Relaxed crystal structures

BAs3N (P1), relaxed in r2SCAN:
{"group": "P1", "cell": {"a": 6.787, "b": 8.632, "c": 20.923, "alpha": 99.82, "beta": 96.77, "gamma": 70.28}, "sites": [["B", "1a", 0, 0, 0], ["B", "1a", 0.6004, 0.1004, 0.0014], ["B", "1a", 0.2005, 0.2007, 0.0021], ["B", "1a", 0.8004, 0.301, 0.0025], ["B", "1a", 0.4008, 0.4013, 0.0036], ["B", "1a", 0.0008, 0.501, 0.003], ["B", "1a", 0.6005, 0.6008, 0.0024], ["B", "1a", 0.2004, 0.7004, 0.0015], ["B", "1a", 0.8002, 0.8002, 0.0005], ["B", "1a", 0.4, 0.9001, 0.0003], ["N", "1a", 0.1991, 0.0328, -0.0001], ["N", "1a", 0.7994, 0.1331, 0.0008], ["N", "1a", 0.4001, 0.2337, 0.0031], ["N", "1a", -0.0001, 0.3338, 0.003], ["N", "1a", 0.5999, 0.434, 0.0035], ["N", "1a", 0.2, 0.534, 0.0034], ["N", "1a", 0.7998, 0.6335, 0.002], ["N", "1a", 0.3996, 0.7332, 0.0012], ["N", "1a", -0.0006, 0.8327, -0.0001], ["N", "1a", 0.5993, 0.9328, 0.0001], ["As", "1a", 0.1204, -0.0087, 0.3382], ["As", "1a", 0.7486, -0.0089, 0.3383], ["As", "1a", 0.0729, 0.1338, 0.2427], ["As", "1a", 0.6037, 0.1338, 0.2429], ["As", "1a", 0.2725, 0.7035, 0.2859], ["As", "1a", 0.8059, 0.7032, 0.2858], ["As", "1a", 0.8747, -0.014, 0.1691], ["As", "1a", 0.0116, 0.693, 0.1977], ["As", "1a", 0.3765, -0.0058, 0.1821], ["As", "1a", 0.5101, 0.7075, 0.2109], ["As", "1a", 0.9232, 0.5246, 0.5901], ["As", "1a", 0.5518, 0.5235, 0.5911], ["As", "1a", 0.8423, 0.7778, 0.54], ["As", "1a", 0.3756, 0.776, 0.5402], ["As", "1a", 0.0256, 0.3155, 0.494], ["As", "1a", 0.5575, 0.3154, 0.4946], ["As", "1a", 0.5982, 0.7266, 0.4519], ["As", "1a", 0.7215, 0.4147, 0.4209], ["As", "1a", 0.1066, 0.7194, 0.4651], ["As", "1a", 0.2283, 0.413, 0.4338], ["As", "1a", 0.3973, 0.1608, 0.6651], ["As", "1a", 0.0259, 0.16, 0.6657], ["As", "1a", 0.3883, 0.3745, 0.7597], ["As", "1a", 0.9202, 0.3744, 0.7601], ["As", "1a", 0.5722, 0.9136, 0.7195], ["As", "1a", 0.1048, 0.9122, 0.7195], ["As", "1a", 0.2215, 0.2818, 0.8343], ["As", "1a", 0.3467, 0.9682, 0.8073], ["As", "1a", 0.7163, 0.2816, 0.8212], ["As", "1a", 0.8395, 0.9739, 0.7945]]}

BAs3N (P-3), relaxed in r2SCAN:
{"group": "P-3", "cell": {"a": 6.562, "c": 34.294}, "sites": [["B", "2d", "1/3", "2/3", 0.4495], ["B", "6g", 0.1904, 0.2381, 0.4499], ["B", "6g", 0.4761, 0.0952, 0.4496], ["N", "2d", "1/3", "2/3", 0.5506], ["N", "6g", 0.1904, 0.2381, 0.5499], ["N", "6g", 0.4762, 0.0952, 0.5505], ["As", "6g", 0.3333, 0, 0.0185], ["As", "2c", 0, 0, 0.089], ["As", "2d", "1/3", "2/3", 0.089], ["As", "2d", "1/3", "2/3", 0.911], ["As", "6g", 0.6667, 0, 0.126], ["As", "6g", 0.3333, 0, 0.1968], ["As", "2c", 0, 0, 0.2339], ["As", "2d", "1/3", "2/3", 0.2339], ["As", "2d", "1/3", "2/3", 0.7661], ["As", "6g", 0.6668, 0, 0.3039], ["As", "6g", 0.3335, -0.0001, 0.3416]]}

BAs3N (P1), relaxed in r2SCAN:
{"group": "P1", "cell": {"a": 6.788, "b": 8.626, "c": 21.535, "alpha": 77.49, "beta": 82.09, "gamma": 70.36}, "sites": [["B", "1a", 0, 0, 0], ["B", "1a", 0.5999, 0.1001, -0.0001], ["B", "1a", 0.2003, 0.2005, -0.0008], ["B", "1a", 0.8004, 0.3006, -0.0013], ["B", "1a", 0.4003, 0.4001, -0.0006], ["B", "1a", 0.0004, 0.5002, -0.0008], ["B", "1a", 0.6004, 0.6, -0.0005], ["B", "1a", 0.2, 0.6996, 0.0002], ["B", "1a", 0.8, 0.7995, 0.0006], ["B", "1a", 0.3999, 0.8998, 0.0004], ["N", "1a", 0.1993, 0.0325, 0.0002], ["N", "1a", 0.7995, 0.1328, -0.0004], ["N", "1a", 0.3996, 0.233, -0.0007], ["N", "1a", -0.0002, 0.3335, -0.0019], ["N", "1a", 0.5997, 0.4331, -0.0011], ["N", "1a", 0.1995, 0.5325, 0], ["N", "1a", 0.7995, 0.6326, 0], ["N", "1a", 0.3994, 0.7327, -0.0001], ["N", "1a", -0.0007, 0.8324, 0.0005], ["N", "1a", 0.5993, 0.9322, 0.0008], ["As", "1a", 0.0487, 0.1333, 0.1695], ["As", "1a", 0.6739, 0.1346, 0.1707], ["As", "1a", 0.2065, 0.8345, 0.2118], ["As", "1a", 0.7371, 0.8352, 0.2125], ["As", "1a", 0.0073, 0.244, 0.2678], ["As", "1a", 0.5394, 0.2433, 0.2696], ["As", "1a", -0.0484, 0.7973, 0.2986], ["As", "1a", 0.4459, 0.8169, 0.2867], ["As", "1a", 0.8182, 0.0733, 0.3373], ["As", "1a", 0.3138, 0.0884, 0.3244], ["As", "1a", 0.912, 0.4144, 0.5883], ["As", "1a", 0.5397, 0.4136, 0.5892], ["As", "1a", 0.8575, 0.7071, 0.5354], ["As", "1a", 0.3884, 0.7059, 0.5368], ["As", "1a", 0.0574, 0.2765, 0.4961], ["As", "1a", 0.5893, 0.2759, 0.497], ["As", "1a", 0.6521, 0.721, 0.4502], ["As", "1a", 0.7879, 0.4311, 0.4231], ["As", "1a", 0.1575, 0.7047, 0.4625], ["As", "1a", 0.2894, 0.4197, 0.4361], ["As", "1a", 0.1988, 0.7837, 0.8224], ["As", "1a", 0.5715, 0.7834, 0.8226], ["As", "1a", 1.0237, 0.0805, 0.8269], ["As", "1a", 0.4899, 0.0806, 0.8271], ["As", "1a", 0.1956, 0.7999, 0.7073], ["As", "1a", 0.6619, 0.7996, 0.7076], ["As", "1a", 0.2378, 0.2073, 0.7472], ["As", "1a", 0.7462, 0.1767, 0.7568], ["As", "1a", 0.3545, 1.017, 0.666], ["As", "1a", 0.8609, 0.9896, 0.677]]}
